Relaxed structures: P42/nmc ZrO2(001) on Pbca ZnAs(100)

4 cells of ZrO2(001) on 1 of ZnAs(100), with [010] along [010]; the film is strained by +4.7% and +0.3% in the plane and −0.7% along its normal. The learned potential PET-MAD placed the film on the substrate, for up to three pairs of terminations. DFT then relaxed up to 6 Å on each side of the interface, with the rest of the substrate held and the rest of the film rigid, and the same atoms of each slab alone.

The interface (32 As, 56 O, 32 Zn and 28 Zr atoms), relaxed in r2SCAN+rVV10:
148
Lattice="7.2148 0 0 0 7.5307 0 0 0 56" pbc="T T F"
As 6.649 0.799 7.624
As 4.177 4.56 7.62
Zn 0.923 2.309 8.724
Zn 2.693 6.079 8.716
Zn 4.716 1.163 9.035
Zn 6.116 4.926 9.025
As 3.153 3.084 9.296
As 0.464 6.848 9.297
As 6.699 3.058 10.68
As 4.129 6.817 10.679
Zn 0.83 0.99 11.306
Zn 2.783 4.752 11.303
Zn 4.444 2.757 11.636
Zn 6.385 6.522 11.634
As 3.075 0.784 12.271
As 0.539 4.55 12.27
As 6.681 0.765 13.51
As 4.141 4.53 13.51
Zn 0.836 2.761 14.067
Zn 2.771 6.526 14.067
Zn 4.444 1.005 14.507
Zn 6.379 4.77 14.507
As 3.074 3.001 15.064
As 0.534 6.766 15.064
As 6.681 3.001 16.34
As 4.141 6.766 16.34
Zn 0.836 1.005 16.897
Zn 2.771 4.77 16.897
Zn 4.444 2.761 17.337
Zn 6.379 6.526 17.337
As 3.074 0.765 17.895
As 0.534 4.53 17.895
As 6.681 0.765 19.171
As 4.141 4.53 19.171
Zn 0.836 2.761 19.728
Zn 2.771 6.526 19.728
Zn 4.444 1.005 20.168
Zn 6.379 4.77 20.168
As 3.074 3.001 20.725
As 0.534 6.766 20.725
As 6.681 3.001 22.001
As 4.141 6.766 22.001
Zn 0.836 1.005 22.558
Zn 2.771 4.77 22.558
Zn 4.444 2.761 22.998
Zn 6.379 6.526 22.998
As 3.074 0.765 23.555
As 0.534 4.53 23.555
As 6.705 0.75 24.816
As 4.12 4.515 24.813
Zn 0.881 2.739 25.356
Zn 2.735 6.506 25.36
Zn 4.466 0.967 25.824
Zn 6.361 4.731 25.823
As 3.11 2.98 26.402
As 0.502 6.746 26.404
As 6.719 3.009 27.702
As 4.116 6.767 27.698
Zn 1.057 1.118 27.916
Zn 2.566 4.875 27.925
Zn 4.718 2.514 28.922
Zn 6.137 6.292 28.9
As 3.076 0.81 29.218
As 0.547 4.575 29.229
O 5.552 6.685 30.845
O 5.329 2.904 30.851
O 1.717 2.221 31.029
O 1.967 5.979 31.023
Zr 1.891 0.281 31.762
Zr 5.412 1.103 31.831
Zr 1.788 4.05 31.768
Zr 5.483 4.875 31.818
O 7.207 0.565 32.633
O 3.697 4.329 32.632
O 3.678 0.646 32.742
O 7.205 4.409 32.741
O 5.48 2.491 33.53
O 5.416 6.271 33.52
O 1.836 2.841 33.593
O 1.845 6.592 33.589
Zr 0.036 3.063 34.535
Zr 3.679 3.053 34.458
Zr 0.004 6.819 34.457
Zr 3.643 6.828 34.533
O 0.042 1.121 35.42
O 3.639 1.171 35.44
O 0.036 4.937 35.439
O 3.644 4.887 35.419
O 5.474 3.068 36.047
O 5.422 6.835 36.045
O 1.788 3.052 36.089
O 1.892 6.815 36.086
Zr 1.842 1.174 37.026
Zr 5.449 1.174 37.026
Zr 1.842 4.94 37.026
Zr 5.449 4.94 37.026
O 0.038 1.175 38.061
O 3.645 1.175 38.061
O 0.038 4.94 38.061
O 3.645 4.94 38.061
O 1.843 3.056 38.608
O 5.45 3.056 38.608
O 1.843 6.821 38.608
O 5.45 6.821 38.608
Zr 0.038 3.055 39.644
Zr 3.646 3.055 39.644
Zr 0.038 6.821 39.644
Zr 3.646 6.821 39.644
O 0.036 1.173 40.632
O 3.644 1.173 40.632
O 0.036 4.938 40.632
O 3.644 4.938 40.632
O 1.839 3.055 41.202
O 5.446 3.055 41.202
O 1.839 6.82 41.202
O 5.446 6.82 41.202
Zr 1.842 1.174 42.191
Zr 5.449 1.174 42.191
Zr 1.842 4.94 42.191
Zr 5.449 4.94 42.191
O 0.038 1.177 43.189
O 3.645 1.177 43.189
O 0.038 4.943 43.189
O 3.645 4.943 43.189
O 1.841 3.054 43.837
O 5.449 3.054 43.837
O 1.841 6.819 43.837
O 5.449 6.819 43.837
Zr 0.034 3.042 44.836
Zr 3.642 3.042 44.836
Zr 0.034 6.807 44.836
Zr 3.642 6.807 44.836
O 0.049 1.161 45.737
O 3.656 1.161 45.737
O 0.049 4.926 45.737
O 3.656 4.926 45.737
O 1.863 3.042 46.534
O 5.471 3.042 46.534
O 1.863 6.808 46.534
O 5.471 6.808 46.534
Zr 1.865 1.16 47.391
Zr 5.473 1.16 47.391
Zr 1.865 4.926 47.391
Zr 5.473 4.926 47.391
O 0.06 1.163 48.334
O 3.667 1.163 48.334
O 0.06 4.928 48.334
O 3.667 4.928 48.334

The strained slab of P42/nmc ZrO2(001) alone (56 O and 28 Zr atoms), relaxed in r2SCAN+rVV10:
84
Lattice="7.2148 0 0 0 7.5307 0 0 0 30.72" pbc="T T F"
O 1.862 0.177 6.667
O 5.47 3.163 6.678
O 1.862 3.942 6.667
O 5.47 6.929 6.678
Zr 1.862 2.119 7.492
Zr 1.862 5.884 7.493
Zr 5.47 1.167 7.55
Zr 5.47 4.933 7.55
O 0.047 1.722 8.397
O 3.678 1.722 8.396
O 0.047 5.487 8.396
O 3.678 5.487 8.396
O 1.863 3.265 9.303
O 5.47 3.604 9.322
O 1.863 7.03 9.303
O 5.47 7.37 9.322
Zr 0.042 2.997 10.232
Zr 3.685 2.998 10.231
Zr 0.041 6.763 10.232
Zr 3.685 6.763 10.231
O 0.067 1.142 11.164
O 3.654 1.143 11.164
O 0.067 4.908 11.164
O 3.654 4.908 11.164
O 1.861 3.001 11.808
O 5.47 2.977 11.787
O 5.469 6.743 11.787
O 1.862 6.766 11.808
Zr 1.869 1.109 12.757
Zr 5.476 1.109 12.757
Zr 1.869 4.875 12.757
Zr 5.476 4.875 12.757
O 0.065 1.11 13.792
O 3.672 1.11 13.792
O 0.065 4.875 13.792
O 3.672 4.875 13.792
O 1.87 2.991 14.339
O 5.478 2.991 14.339
O 1.87 6.757 14.339
O 5.478 6.757 14.339
Zr 0.066 2.99 15.375
Zr 3.673 2.99 15.375
Zr 0.066 6.756 15.375
Zr 3.673 6.756 15.375
O 0.063 1.108 16.363
O 3.671 1.108 16.363
O 0.063 4.873 16.363
O 3.671 4.873 16.363
O 1.866 2.99 16.933
O 5.474 2.99 16.933
O 1.866 6.755 16.933
O 5.474 6.755 16.933
Zr 1.869 1.109 17.922
Zr 5.476 1.109 17.922
Zr 1.869 4.875 17.922
Zr 5.476 4.875 17.922
O 0.065 1.113 18.92
O 3.672 1.113 18.92
O 0.065 4.878 18.92
O 3.672 4.878 18.92
O 1.869 2.989 19.568
O 5.476 2.989 19.568
O 1.869 6.754 19.568
O 5.476 6.754 19.568
Zr 0.062 2.977 20.567
Zr 3.669 2.977 20.567
Zr 0.062 6.742 20.567
Zr 3.669 6.742 20.567
O 0.076 1.096 21.468
O 3.683 1.096 21.468
O 0.076 4.861 21.468
O 3.683 4.861 21.468
O 1.891 2.978 22.265
O 5.498 2.978 22.265
O 1.891 6.743 22.265
O 5.498 6.743 22.265
Zr 1.893 1.096 23.122
Zr 5.5 1.096 23.122
Zr 1.893 4.861 23.122
Zr 5.5 4.861 23.122
O 0.087 1.098 24.065
O 3.694 1.098 24.065
O 0.087 4.863 24.065
O 3.694 4.863 24.065
